Relaxed structures: amorphous Hf49Mg25Zr14Nb12 oxide

A learned potential made each cell by melting and quenching, and DFT then relaxed it at 0 K.

A cell of the glass, with its volume free (Hf17Mg9Nb4O63Zr5), relaxed in r2SCAN+rVV10:
98
Lattice="10.584 0 0 0 10.584 0 0 0 10.584" pbc="T T T"
O 7.21 1.752 0.028
O 6.085 6.977 0.248
Nb 3.812 10.491 0.208
O 3.995 4.013 0.539
Mg 10.009 6.578 0.774
O 8.826 8.351 0.849
Nb 2.141 4.216 1.012
O 4.965 1.063 1.079
Mg 7.209 5.226 1.132
Hf 6.569 8.863 1.058
Mg 0.742 9.152 1.078
O 10.184 1.786 1.177
O 2.202 10.426 1.197
Zr 8.204 1.661 1.711
O 0.456 5.076 1.843
O 8.203 3.689 1.923
O 4.745 9.252 1.913
O 2.225 2.703 1.982
O 0.263 7.612 2.188
O 7.785 10.242 2.212
Hf 1.039 1.161 2.54
O 2.885 5.36 2.622
O 5.717 5.35 2.903
Hf 9.108 8.521 2.91
O 0.053 10.027 2.918
O 8.722 6.337 2.979
O 7.031 8.11 3.02
Zr 9.519 4.392 3.221
O 4.763 2.832 3.265
O 2.366 8.256 3.378
Zr 1.385 6.478 3.5
O 7.704 1.724 3.717
O 0.005 2.471 3.655
Hf 4.052 9.203 3.723
O 2.789 0.485 3.756
Hf 4.156 4.71 4.002
Hf 6.858 6.424 4.168
Mg 7.232 10.431 4.269
Nb 4.133 1.701 4.532
O 5.285 0.089 4.6
O 7.974 4.531 4.61
O 4.99 7.682 4.612
Mg 1.139 9.315 4.585
O 0.437 4.76 4.699
O 2.827 3.111 4.855
O 0.207 7.512 4.985
O 8.917 9.457 4.975
O 2.768 6.079 5.155
Zr 7.654 2.715 5.42
Hf 0.871 2.848 5.567
O 0.86 0.439 5.717
O 5.57 2.742 5.709
O 5.164 5.413 5.746
O 7.577 7.142 5.833
O 2.849 9.011 5.876
O 9.564 2.287 6.155
O 7.442 0.707 6.253
Hf 3.948 7.341 6.33
Mg 1.083 5.61 6.407
Hf 9.442 0.267 6.491
Hf 9.337 7.596 6.458
O 3.658 1.069 6.602
Mg 5.579 0.44 6.962
O 1.499 3.862 7.087
O 5.427 8.96 7.143
Hf 2.234 10.501 7.236
O 7.539 3.718 7.333
Hf 5.578 4.097 7.271
O 9.868 5.837 7.283
O 1.902 7.008 7.473
O 10.242 9.19 7.468
O 1.203 1.381 8.153
O 5.805 2.043 8.32
O 6.354 5.841 8.307
O 8.286 7.633 8.344
O 9.016 0.602 8.492
Mg 2.513 2.924 8.467
O 4.218 7.056 8.478
O 4.091 4.129 8.578
Hf 8.459 5.171 8.59
Mg 7.734 2.087 8.672
Hf 6.219 8.015 8.662
O 2.548 9.376 8.995
O 9.255 3.279 9.16
Nb 2.186 7.519 9.181
Hf 9.246 9.203 9.432
O 3.548 1.365 9.584
Zr 10.499 1.81 9.664
O 7.266 9.475 9.761
Hf 4.77 5.599 9.954
O 0.474 7.738 9.992
O 4.938 9.176 10.036
O 1.376 3.405 10.068
Hf 5.279 2.492 10.238
O 6.299 4.245 10.257
O 10.554 10.371 10.327
O 8.67 5.668 10.434
O 2.755 6.193 10.473

A cell of the glass, with its volume free (Hf18Mg9Nb4O65Zr5), relaxed in r2SCAN+rVV10:
101
Lattice="10.7061 0 0 0 10.7061 0 0 0 10.7061" pbc="T T T"
O 6.022 2.844 0.031
Mg 2.805 1.702 0.226
Hf 0.67 5.277 0.194
Hf 4.295 6.169 0.447
O 6.422 5.358 0.535
O 5.743 7.697 0.537
Mg 2.173 9.337 0.592
Hf 10.03 0.77 0.718
O 9.582 4.465 0.745
Mg 8.279 9.131 0.844
O 3.164 7.726 1.133
O 1.144 3.682 1.528
O 0.55 10.036 1.479
O 8.23 0.212 1.695
O 5.276 10.025 1.664
O 3.922 2.204 1.836
O 0.881 6.572 1.767
O 7.871 3.083 1.919
Hf 5.724 3.461 1.912
O 4.041 4.823 2.05
O 8.013 8.315 2.561
O 10.176 1.585 2.67
Hf 9.947 3.793 2.714
Hf 2.521 3.419 2.911
Hf 2.188 7.583 2.916
Mg 6.087 8.621 2.944
O 2.768 9.7 2.992
Zr 4.301 0.516 3.209
Hf 7.94 1.43 3.265
O 5.953 1.945 3.283
O 9.315 5.557 3.377
O 4.62 7.365 3.375
Hf 0.954 10.591 3.352
O 2.234 1.481 3.512
O 6.132 4.715 3.616
O 0.511 8.537 3.72
Zr 9.295 7.521 3.764
O 0.87 3.859 4.084
Nb 4.647 5.72 4.24
O 5.827 10.175 4.189
O 2.568 6.16 4.275
O 8.622 3.169 4.411
O 3.636 3.938 4.599
Mg 7.829 5.01 4.589
O 7.584 6.937 4.879
O 8.504 0.821 5.105
O 0.523 0.321 5.301
O 3.987 1 5.265
O 9.043 8.841 5.375
Mg 4.764 2.806 5.734
Hf 1.613 4.952 5.693
Mg 2.092 1.493 5.933
O 5.1 5.947 6
O 10.616 5.858 6.046
Nb 9.701 10.384 6.239
Hf 5.575 10.592 6.183
O 6.349 1.802 6.35
O 5.441 8.565 6.35
Hf 8.246 2.583 6.504
O 7.804 4.664 6.536
Hf 7.4 7.996 6.565
O 2 3.316 6.819
O 2.878 8.742 6.984
O 7.47 9.994 7.077
O 2.683 5.885 7.21
O 9.887 3.46 7.477
O 4.744 3.607 7.512
Zr 4.214 7.318 7.517
O 9.289 1.057 7.604
O 10.52 9.394 7.564
Hf 9.533 5.446 7.655
O 4.441 0.429 7.836
O 1.581 0.851 7.754
Mg 6.233 4.936 7.765
O 8.884 7.408 7.839
O 6.431 6.984 8.121
Hf 2.705 10.024 8.426
O 7.249 2.867 8.484
Hf 2.993 4.338 8.583
Hf 0.283 2.13 8.659
Hf 5.369 2.071 8.811
Mg 7.965 10.663 8.92
O 4.622 5.712 9.111
O 8 5.229 9.189
O 0.032 6.229 9.178
Zr 10.291 8.269 9.208
O 4.28 8.58 9.187
O 1.075 3.818 9.325
O 3.64 2.7 9.59
O 1.449 8.856 9.59
O 6.209 0.42 9.785
O 7.092 8.925 9.824
O 9.277 2.065 10.04
Nb 7.173 6.874 10.018
O 9.44 9.967 10.128
O 0.999 1.286 10.404
Zr 7.941 3.576 10.423
O 2.615 5.397 10.405
Nb 5.288 9.612 10.505
O 3.457 10.588 10.464
O 8.834 7.358 10.705

A cell of the glass, with its volume free (Hf17Mg9Nb4O63Zr5), relaxed in r2SCAN+rVV10:
98
Lattice="10.6737 0 0 0 10.6737 0 0 0 10.6737" pbc="T T T"
O 2.428 8.427 0.194
O 10.127 10.107 0.177
O 10.202 2.059 0.255
Mg 3.614 1.031 0.436
O 9.251 4.683 0.517
O 5.109 7.702 0.579
O 6.711 3.922 0.836
O 7.261 1.396 0.948
O 4.067 2.915 0.857
O 7.344 9.332 0.925
O 3.593 5.43 1.026
Mg 8.647 2.906 1.25
O 9.557 7.538 1.296
O 2.023 0.8 1.547
O 0.986 4.086 1.62
Hf 3.378 7.343 1.645
Hf 0.02 5.875 1.82
Zr 0.008 0.701 1.919
Hf 6.656 7.602 1.871
Hf 5.697 2.537 1.992
O 4.768 0.7 2.157
Mg 2.846 3.975 2.276
Hf 7.336 10.662 2.524
O 7.387 5.979 2.636
O 1.669 6.821 2.572
O 9.22 10.138 2.819
O 9.581 2.193 2.857
O 3.531 8.927 2.972
O 4.976 6.895 3.102
Hf 2.959 0.198 3.218
O 6.402 9.083 3.319
O 5.08 3.839 3.448
O 6.942 1.759 3.496
O 0.94 10.602 3.629
O 3.021 2.21 3.792
O 10.534 5.653 3.851
Hf 6.194 5.389 4.103
O 2.855 4.872 4.282
Hf 8.585 2.474 4.649
O 7.775 4.341 4.615
Hf 4.895 8.506 4.58
Hf 1.561 6.388 4.666
O 8.657 7.944 4.661
Zr 10.05 9.612 4.811
O 0.983 8.274 5.013
Nb 3.733 3.311 5.114
O 3.703 10.159 5.132
O 8.761 0.5 5.197
Mg 9.39 5.262 5.344
O 6.071 6.957 5.456
O 3.485 7.451 5.83
O 9.921 3.41 5.881
O 4.888 2.078 5.988
O 6.264 9.556 6.106
O 5.076 4.626 6.235
Nb 7.818 7.744 6.342
Hf 2.13 9.337 6.332
O 0.62 10.5 6.283
O 7.565 2.294 6.47
O 2.444 3.127 6.5
O 0.92 5.871 6.502
Mg 4.903 0.228 6.645
O 8.592 6.191 6.824
O 8.999 9.161 6.837
Mg 0.754 3.949 6.917
Zr 7.832 0.199 7.041
Hf 4.683 6.451 7.36
O 3.212 0.007 7.588
Hf 5.992 3.076 7.561
Mg 9.198 2.868 7.723
O 6.442 7.345 7.938
O 6.166 0.987 8.099
O 1.704 8.429 8.127
Zr 2.489 1.888 8.188
O 0.507 2.297 8.238
O 8.875 1.052 8.528
O 10.472 4.718 8.539
O 3.022 5.763 8.505
O 4.253 8.223 8.484
Hf 0.901 6.48 8.585
O 4.333 2.726 8.715
O 7.658 3.57 8.749
O 5.55 5.074 8.957
O 7.635 9.557 9.144
O 9.972 7.681 9.152
Mg 10.579 0.77 9.411
Nb 2.925 9.413 9.397
Hf 5.98 8.516 9.583
O 1.976 0.437 9.677
O 2.221 3.32 9.747
Mg 7.307 0.779 9.769
Hf 3.863 4.449 9.972
Zr 7.483 5.038 10.093
O 4.582 10.17 10.083
Hf 0.383 3.809 10.301
O 0.936 5.911 10.51
O 7.405 7.086 10.469
Nb 9.09 8.562 10.486

A cell of the glass, with its volume free (Hf17Mg8Nb4O62Zr5), relaxed in r2SCAN+rVV10:
96
Lattice="10.6707 0 0 0 10.6707 0 0 0 10.6707" pbc="T T T"
O 6.874 9.525 0.103
O 9.536 5.589 0.193
Zr 7.451 5.323 0.592
O 4.497 7.835 0.647
O 1.877 8.976 0.646
O 5.816 1.692 0.82
Nb 0.658 5.368 0.966
O 7.46 7.305 1.148
O 3.715 0.05 1.173
Mg 1.346 2.168 1.174
Hf 7.804 1.996 1.301
O 3.343 2.603 1.653
O 5.758 5.191 1.739
O 2.61 5.633 1.935
O 8.252 10.651 1.86
Nb 7.147 8.965 2.012
O 8 3.958 2.13
Hf 4.369 6.722 2.248
O 1.036 0.544 2.268
O 0.864 3.761 2.346
Hf 2.394 9.736 2.431
O 9.525 1.994 2.547
Hf 4.819 1.342 2.59
O 10.321 5.872 2.7
O 5.876 10.236 2.874
Hf 9.902 10.614 2.987
O 6.004 7.82 3.186
O 6.685 2.138 3.292
Hf 9.681 3.879 3.299
Hf 2.862 3.984 3.272
O 8.675 8.649 3.272
O 0.608 8.888 3.292
O 3.448 8.198 3.457
Hf 6.299 4.208 3.604
O 3.578 0.177 3.837
O 4.547 5.344 3.909
Zr 10.091 7.454 3.978
O 4.373 2.755 4.052
O 8.124 4.981 4.292
O 1.86 2.576 4.499
Hf 5.055 9.209 4.508
O 2.188 5.152 4.833
O 9.401 0.132 4.871
O 10 3.131 5.152
Mg 6.801 1.557 5.417
Hf 3.198 1.338 5.537
Mg 3.654 6.378 5.474
O 6.363 3.698 5.569
O 10.388 5.567 5.644
O 6.6 10.189 5.632
O 5.267 7.682 5.806
Hf 1.117 3.88 5.914
O 9.978 8.062 5.891
O 1.471 0.392 6.125
O 3.944 9.998 6.2
Zr 8.249 4.334 6.289
O 2.064 7.551 6.254
Mg 8.445 9.373 6.261
Hf 10.215 1.129 6.423
O 5.05 1.572 6.515
O 8.312 2.128 6.663
O 2.849 3.006 6.836
Mg 2.227 9.415 6.833
O 7.794 6.198 6.942
Nb 0.55 6.725 6.927
O 4.576 5.526 7.083
Zr 4.925 3.551 7.264
Hf 5.997 6.908 7.502
O 0.48 2.526 7.556
Zr 5.556 10.193 7.614
O 1.378 5.124 7.663
O 9.505 10.492 7.704
O 7.322 8.875 7.926
O 6.668 3.734 8.072
O 9.215 4.211 8.129
O 6.912 0.797 8.549
O 10.325 7.266 8.505
O 4.958 8.321 8.618
Hf 8.13 2.563 8.75
O 1.877 9.031 8.684
Hf 1.884 3.225 8.815
Mg 8.806 6.007 8.786
O 4.236 0.135 9.076
O 3.953 3.222 9.152
Hf 8.289 10.132 9.385
O 6.885 6.24 9.453
O 2.019 1.635 10.023
Nb 0.722 8.384 9.954
Mg 3.618 9.147 10.064
O 8.831 1.266 10.245
Mg 6.083 7.843 10.229
Hf 4.038 1.581 10.392
O 9.79 9.177 10.434
O 7.541 3.434 10.468
O 0.994 3.918 10.503
O 1.345 6.644 10.471

A cell of the glass, with its volume free (Hf17Mg9Nb4O63Zr5), relaxed in r2SCAN+rVV10:
98
Lattice="10.5778 0 0 0 10.5778 0 0 0 10.5778" pbc="T T T"
Zr 7.136 7.435 0.096
Hf 4.024 8.421 0.061
O 2.973 1.519 0.268
Hf 1.752 3.172 0.298
Hf 9.414 0.992 0.45
O 7.44 1.537 0.385
O 9.084 6.802 0.361
O 7.988 9.4 0.491
O 3.589 3.959 0.617
Zr 1.886 10.452 1.031
O 6.246 5.555 1.081
O 5.239 10.529 1.166
O 0.653 1.658 1.27
Hf 10.038 5.354 1.52
O 5.519 8.007 1.541
Mg 4.211 2.142 1.663
O 8.966 3.568 1.724
O 3.043 8.666 1.858
O 5.906 2.619 2.364
O 0.988 4.119 2.398
Hf 7.152 4.255 2.505
O 9.02 0.793 2.604
Mg 5.008 6.419 2.595
O 0.274 6.858 2.56
O 0.788 9.456 2.574
O 3.326 0.505 2.674
Mg 10.295 2.538 2.873
O 8.502 5.703 2.929
Hf 4.713 9.459 2.981
Mg 7.159 1.32 3.152
O 3.11 6.246 3.188
O 3.309 2.976 3.403
Hf 1.76 7.806 3.432
O 5.725 5.072 3.747
Hf 9.974 10.039 3.831
O 6.357 10.225 3.832
O 8.62 8.547 3.857
O 0.757 1.134 3.998
Hf 2.23 4.64 4.002
Mg 9.492 6.738 4.127
O 5.338 7.804 4.145
O 7.324 3.032 4.331
Mg 5.176 3.25 4.275
Hf 2.809 1.25 4.454
O 3.128 9.429 4.627
O 9.865 3.078 4.747
O 1.032 6.082 4.854
Hf 6.974 8.629 5.034
O 4.708 1.51 5.138
O 0.679 8.561 5.124
Mg 5.252 5.974 5.457
O 1.827 3.007 5.552
O 3.708 4.669 5.636
O 9.553 0.233 5.753
Nb 0.172 1.839 5.89
Hf 8.255 3.693 6.008
O 9.217 5.593 6.024
O 1.71 0.657 6.335
O 8.742 7.881 6.333
O 6.705 4.974 6.399
O 6.282 7.333 6.536
Hf 2.333 9.332 6.545
O 6.962 10.014 6.501
Hf 0.252 6.924 6.598
Zr 5.522 0.876 6.869
O 7.1 2.242 7.028
Nb 2.869 3.77 7.227
O 9.727 2.56 7.252
O 2.189 7.46 7.346
O 3.957 10.129 7.302
O 1.239 4.97 7.416
Nb 7.669 6.351 7.437
Hf 8.814 9.722 7.451
O 3.953 2.286 7.561
O 0.129 9.098 7.826
O 8.414 4.455 8.194
O 3.734 5.005 8.357
O 10.403 6.585 8.53
Mg 10.417 4.042 8.625
O 1.778 2.952 8.849
O 8.251 8.137 8.764
O 8.387 0.422 8.946
Hf 7.793 2.568 8.934
O 5.632 0.834 8.972
Mg 3.5 0.94 9.008
Zr 1.968 6.217 9.079
O 6.585 6.201 9.1
O 6.16 3.384 9.619
O 5.784 8.772 9.687
Hf 10.156 8.21 9.803
O 9.655 2.604 9.866
O 2.882 9.842 9.894
Zr 5.045 4.855 10.052
O 3.753 6.577 10.194
O 1.414 7.682 10.318
O 0.738 4.923 10.371
Nb 6.528 10.516 10.392
O 0.102 10.078 10.536

A cell of the glass, with its volume free (Hf17Mg9Nb4O63Zr5), relaxed in r2SCAN+rVV10:
98
Lattice="10.8103 0 0 0 10.8103 0 0 0 10.8103" pbc="T T T"
O 5.343 2.202 0.38
Hf 2.023 8.659 0.383
Hf 6.993 0.931 0.468
O 2.561 1.887 0.452
Hf 5.298 4.19 0.667
O 0.86 6.806 0.684
Nb 3.938 0.554 0.781
O 9.766 4.202 0.814
O 1.861 4.512 1.329
O 7.149 4.716 1.274
O 9.068 7.874 1.488
Mg 7.354 9.061 1.648
O 3.279 9.812 1.645
O 7.989 2.115 1.787
O 3.055 7.369 1.854
O 0.813 9.457 1.991
O 6.295 0.101 2.154
O 6.056 7.747 2.174
Zr 2.556 2.918 2.402
O 4.418 3.822 2.41
Hf 1.687 6.118 2.535
Zr 9.136 3.734 2.617
O 3.617 1.156 2.662
Mg 7.118 6.18 2.653
O 0.963 1.642 2.898
Hf 10.075 8.775 3.196
O 8.392 9.92 3.241
Hf 1.981 10.642 3.196
Hf 7.643 0.987 3.498
O 0.254 7.032 3.532
Zr 4.563 7.424 3.48
O 8.443 5.25 3.686
O 9.307 2.1 3.938
O 10.786 4.309 3.892
O 5.629 5.831 3.917
O 2.963 5.97 4.043
O 2.388 3.438 4.315
Mg 5.115 3.996 4.293
O 6.277 2.326 4.422
O 0.365 9.931 4.543
O 2.852 9.374 4.579
O 8.979 7.792 4.702
Hf 0.434 2.464 4.806
Hf 9.898 6.021 4.939
O 5.54 8.479 4.962
Mg 7.488 8.969 5.094
O 1.894 0.978 5.161
O 7.251 0.113 5.402
Hf 2.598 4.94 5.837
Nb 1.785 10.039 6.046
Nb 6.161 1.417 6.133
O 4.286 3.792 6.229
O 0.819 6.038 6.226
O 4.42 0.727 6.314
O 10.018 1.949 6.416
O 3.463 6.782 6.39
Mg 3.023 2.133 6.518
O 1.334 3.377 6.548
O 9.025 5.616 6.7
Zr 5.07 7.887 6.831
O 7.236 8.39 6.998
O 0.609 8.961 7.136
O 7.216 2.513 7.232
O 3.203 9.092 7.22
O 2.102 0.528 7.604
O 5.956 6.218 7.673
Zr 1.866 7.302 7.744
Mg 0.243 4.592 7.821
Hf 7.915 6.644 7.891
O 8.674 10.793 7.939
Nb 9.189 1.865 8.023
O 6.089 0.478 8.084
O 2.615 5.304 8.083
Mg 4.626 4.939 8.404
Hf 4.09 10.647 8.381
O 9.452 3.677 8.636
O 5.289 8.924 8.585
Mg 10.333 9.863 8.602
O 3.828 1.987 8.685
Hf 7.226 9.657 8.728
Mg 5.922 2.315 8.947
O 8.859 8.276 8.901
O 0.34 6.274 8.998
O 10.688 1.106 9.058
Hf 1.805 1.745 9.354
O 1.255 3.61 9.469
O 6.245 4.137 9.558
O 2.637 7.484 9.63
O 7.85 2.038 9.799
O 8.4 6.014 9.767
O 2.744 10.498 10.065
Hf 1.945 5.376 10.171
O 0.272 8.969 10.155
Hf 8.279 4.082 10.287
O 3.933 5.086 10.368
O 5.252 10.749 10.368
Hf 9.91 7.355 10.492
O 7.721 9.962 10.686
